Relaxed crystal structures

Tm4SnSe3 (I4/mmm), relaxed in r2SCAN:
{"group": "I4/mmm", "cell": {"a": 5.792, "c": 11.576}, "sites": [["Tm", "4c", 0, 0.5, 0], ["Tm", "4e", 0, 0, 0.2519], ["Sn", "2a", 0, 0, 0], ["Se", "2b", 0, 0, 0.5], ["Se", "4d", 0, 0.5, 0.25]]}

CaSnSe2 (P4/mmm), relaxed in r2SCAN:
{"group": "P4/mmm", "cell": {"a": 4.231, "c": 5.989}, "sites": [["Ca", "1a", 0, 0, 0], ["Sn", "1d", 0.5, 0.5, 0.5], ["Se", "1b", 0, 0, 0.5], ["Se", "1c", 0.5, 0.5, 0]]}

CaSnSe2 (R-3m), relaxed in r2SCAN:
{"group": "R-3m", "cell": {"a": 4.233, "c": 20.974}, "sites": [["Ca", "3a", 0, 0, 0], ["Sn", "3b", 0, 0, 0.5], ["Se", "6c", 0, 0, 0.2527]]}

CaSnSe2 (I41/amd), relaxed in r2SCAN:
{"group": "I4_1/amd", "origin": 1, "cell": {"a": 5.986, "c": 12.027}, "sites": [["Ca", "4a", 0, 0, 0], ["Sn", "4b", 0, 0, 0.5], ["Se", "8e", 0, 0, 0.247]]}

Bi2Sn3Se6 (R-3m), relaxed in r2SCAN:
{"group": "R-3m", "cell": {"a": 4.212, "c": 61.558}, "sites": [["Bi", "6c", 0, 0, 0.4508], ["Sn", "3a", 0, 0, 0], ["Sn", "6c", 0, 0, 0.2757], ["Se", "6c", 0, 0, 0.0857], ["Se", "6c", 0, 0, 0.1914], ["Se", "6c", 0, 0, 0.362]]}
